Relaxed point defects in AgAsYBr5Ca2 (R-3m)

Each is one defect in a periodic cell, named by the atoms that it adds and removes. Nearby atoms may have rearranged, and its site needn't be the most stable one. Unless it was free, the lattice is the bulk crystal's, which may come from another functional.

One Br vacancy (Ag14As14Br69Ca28Y14, net moment 1 μB), relaxed in r2SCAN+rVV10:
139
Lattice="-10.5797 -3.6649 0 19.0434 -3.6649 0 2.1159 1.2216 38.0221" pbc="T T T"
Ag 0.004 -4.878 0.858
Ag 4.243 -4.886 0.86
Ag 8.454 -4.888 0.858
Ag 12.701 -4.894 0.859
Ag -2.116 -1.222 0.862
Ag 2.11 -1.232 0.86
Ag 6.342 -1.211 0.859
As 6.349 -6.115 1.928
As 10.575 -6.113 1.899
As -4.227 -2.439 1.929
As -0.007 -2.442 1.928
As 4.232 -2.443 1.911
As 8.462 -2.437 1.898
As 12.702 -2.445 1.899
Y -6.348 -3.662 3.288
Y -2.118 -3.683 3.289
Y 2.115 -3.667 3.288
Y 6.35 -3.667 3.287
Y 10.58 -3.665 3.276
Y 14.797 -3.654 3.289
Y 0.015 0.007 3.289
Br -0.005 -4.894 5.029
Br 4.229 -4.889 5.032
Br 8.473 -4.886 5.028
Br 12.691 -4.877 5.028
Br 2.115 -1.219 5.032
Br 6.351 -1.225 5.032
Br -6.349 -3.663 8.094
Br 2.116 -3.668 8.095
Br 6.35 -3.665 8.095
Br 10.579 -3.665 8.099
Br 14.828 -3.676 8.092
Br -2.115 -3.645 8.092
Br -0.018 -0.009 8.092
Ca -0.001 -4.885 9.645
Ca 4.234 -4.888 9.642
Ca 8.463 -4.889 9.645
Ca 12.698 -4.887 9.645
Ca 2.114 -1.223 9.641
Ca 6.348 -1.22 9.642
Ca -2.116 -1.222 9.674
Br 6.347 -6.1 11.208
Br 10.578 -6.111 11.196
Br -4.239 -2.448 11.208
Br 0.008 -2.447 11.207
Br 4.232 -2.443 11.194
Br 8.462 -2.441 11.196
Br 12.699 -2.444 11.196
Br 0 -4.888 14.332
Br 4.231 -4.886 14.332
Br 8.465 -4.886 14.332
Br 12.695 -4.886 14.332
Br -2.116 -1.222 14.33
Br 2.117 -1.221 14.332
Br 6.348 -1.223 14.332
Ca 6.348 -6.108 15.885
Ca 10.58 -6.108 15.887
Ca -4.232 -2.444 15.885
Ca 0 -2.443 15.885
Ca 4.232 -2.443 15.887
Ca 8.464 -2.443 15.887
Ca 12.695 -2.443 15.887
Br -6.347 -3.665 17.439
Br -2.116 -3.664 17.438
Br 2.115 -3.665 17.439
Br 6.348 -3.666 17.439
Br 10.58 -3.665 17.44
Br 14.812 -3.665 17.438
Br -0.001 0 17.438
Br 10.579 -6.108 20.568
Br -4.232 -2.443 20.568
Br 0 -2.443 20.568
Br 4.232 -2.443 20.568
Br 8.463 -2.443 20.568
Br 12.696 -2.443 20.568
Br 16.927 -2.443 20.568
Ca -2.116 -3.665 22.122
Ca 2.116 -3.665 22.122
Ca 6.348 -3.665 22.122
Ca 10.58 -3.665 22.122
Ca 14.811 -3.665 22.122
Ca 0 0 22.122
Ca 4.232 0 22.122
Br 4.232 -4.886 23.675
Br 8.464 -4.886 23.675
Br 12.695 -4.886 23.675
Br -2.116 -1.222 23.675
Br 2.116 -1.222 23.675
Br 6.348 -1.222 23.675
Br 10.58 -1.222 23.675
Br -2.116 -3.665 26.804
Br 2.116 -3.665 26.804
Br 6.347 -3.665 26.804
Br 10.579 -3.665 26.804
Br 14.811 -3.665 26.804
Br 0 0 26.804
Br 4.232 0 26.804
Ca 4.231 -4.886 28.358
Ca 8.463 -4.886 28.358
Ca 12.695 -4.886 28.358
Ca -2.116 -1.222 28.358
Ca 2.116 -1.221 28.358
Ca 6.347 -1.222 28.358
Ca 10.579 -1.222 28.358
Br 10.579 -6.108 29.91
Br -4.232 -2.443 29.91
Br 0 -2.443 29.91
Br 4.232 -2.443 29.911
Br 8.463 -2.443 29.911
Br 12.695 -2.443 29.911
Br 16.927 -2.443 29.91
Br 4.232 -4.887 33.012
Br 8.464 -4.887 33.012
Br 12.696 -4.887 33.012
Br -2.115 -1.221 33.012
Br 2.116 -1.221 33.011
Br 6.348 -1.222 33.012
Br 10.58 -1.221 33.012
Y 10.579 -6.109 34.755
Y -4.232 -2.443 34.755
Y 0 -2.442 34.755
Y 4.233 -2.443 34.754
Y 8.464 -2.442 34.754
Y 12.696 -2.443 34.754
Y 16.929 -2.443 34.755
As -2.116 -3.663 36.136
As 2.116 -3.663 36.136
As 6.35 -3.664 36.136
As 10.58 -3.665 36.136
As 14.813 -3.665 36.136
As 0 0 36.137
As 4.232 -0.001 36.136
Ag 4.233 -4.885 37.182
Ag 8.464 -4.888 37.19
Ag 12.697 -4.887 37.182
Ag -2.114 -1.22 37.191
Ag 2.114 -1.22 37.191
Ag 6.348 -1.221 37.187
Ag 10.58 -1.221 37.181
